Relaxed structures: P63/mmc Ta2AlC(0001) on P63/mmc GaS(0001)

4 cells of Ta2AlC(0001) on 3 of GaS(0001), with [2-1-10] along [1-100]; the film is strained by +1.0% and +1.0% in the plane and −0.5% along its normal. The learned potential PET-MAD placed the film on the substrate, for up to three pairs of terminations. DFT then relaxed up to 6 Å on each side of the interface, with the rest of the substrate held and the rest of the film rigid, and the same atoms of each slab alone.

The interface (8 Al, 8 C, 18 Ga, 18 S and 16 Ta atoms), relaxed in r2SCAN+rVV10:
68
Lattice="0 6.198 0 -5.3676 -3.099 0 0 0 48" pbc="T T F"
S -1.789 -1.03 6.805
S -3.578 2.069 6.805
S 0 2.069 6.805
Ga -3.579 -2.063 7.886
Ga -1.789 1.036 7.886
Ga 0 4.135 7.886
Ga -5.366 1.032 10.331
Ga -1.787 1.032 10.331
Ga -3.576 4.131 10.331
S -1.789 -1.033 11.408
S -3.578 2.066 11.408
S 0 2.066 11.408
S -3.578 -2.066 14.559
S -1.789 1.033 14.559
S 0 4.132 14.559
Ga -1.789 -1.033 15.633
Ga -3.578 2.066 15.633
Ga 0 2.066 15.633
Ga -1.789 -1.033 18.07
Ga -3.578 2.066 18.07
Ga 0 2.066 18.07
S -3.578 -2.066 19.143
S -1.789 1.033 19.143
S 0 4.132 19.143
S -1.789 -1.033 22.294
S -3.578 2.066 22.294
S 0 2.066 22.294
Ga -3.547 4.137 23.319
Ga -1.804 1.013 23.445
Ga -0.018 4.159 23.372
Ga -4.008 -1.788 25.649
Ga -0.892 0.169 25.69
Ga -5.365 0.413 25.833
S -2.129 4.434 27.01
S -4.27 1.36 27.818
S -0.783 1.308 27.947
Ta -5.161 -0.199 29.605
Ta -2.541 1.325 29.636
Ta -5.168 2.848 29.619
Ta -2.481 4.426 29.59
C -4.273 -1.775 30.805
C -1.617 -0.244 30.816
C -1.615 2.888 30.812
C -4.301 1.315 30.903
Ta -3.405 -0.244 32.078
Ta -0.719 1.319 32.064
Ta -3.402 2.877 32.074
Ta -0.729 4.413 32.082
Al -5.189 -0.228 34.29
Al -2.505 1.321 34.29
Al -5.189 2.871 34.29
Al -2.505 4.42 34.29
Ta -3.402 -0.227 36.507
Ta -0.719 1.323 36.507
Ta -3.402 2.872 36.507
Ta -0.719 4.422 36.507
C -4.296 -1.778 37.758
C -1.612 -0.228 37.758
C -4.296 1.321 37.758
C -1.612 2.871 37.758
Ta -5.191 -0.227 38.997
Ta -2.508 1.322 38.997
Ta -5.191 2.872 38.997
Ta -2.508 4.421 38.997
Al -3.397 -0.231 41.21
Al -0.713 1.319 41.21
Al -3.397 2.868 41.21
Al -0.713 4.418 41.21

The strained slab of P63/mmc Ta2AlC(0001) alone (8 Al, 8 C and 16 Ta atoms), relaxed in r2SCAN+rVV10:
32
Lattice="0 6.198 0 -5.3676 -3.099 0 0 0 25.6" pbc="T T F"
Ta -5.203 -0.259 7.032
Ta -2.52 1.29 7.032
Ta -5.203 2.84 7.032
Ta -2.52 4.389 7.032
C -4.308 -1.808 8.212
C -1.625 -0.259 8.212
C -4.308 1.291 8.212
C -1.625 2.84 8.212
Ta -3.413 -0.258 9.471
Ta -0.729 1.292 9.471
Ta -3.413 2.841 9.471
Ta -0.729 4.391 9.471
Al -5.2 -0.256 11.694
Al -2.517 1.294 11.694
Al -5.2 2.843 11.694
Al -2.517 4.393 11.694
Ta -3.414 -0.254 13.911
Ta -0.73 1.295 13.911
Ta -3.414 2.845 13.911
Ta -0.73 4.394 13.911
C -4.307 -1.805 15.163
C -1.624 -0.256 15.163
C -4.307 1.294 15.163
C -1.624 2.843 15.163
Ta -5.203 -0.255 16.401
Ta -2.519 1.295 16.401
Ta -5.203 2.844 16.401
Ta -2.519 4.394 16.401
Al -3.408 -0.258 18.614
Al -0.724 1.291 18.614
Al -3.408 2.841 18.614
Al -0.724 4.391 18.614
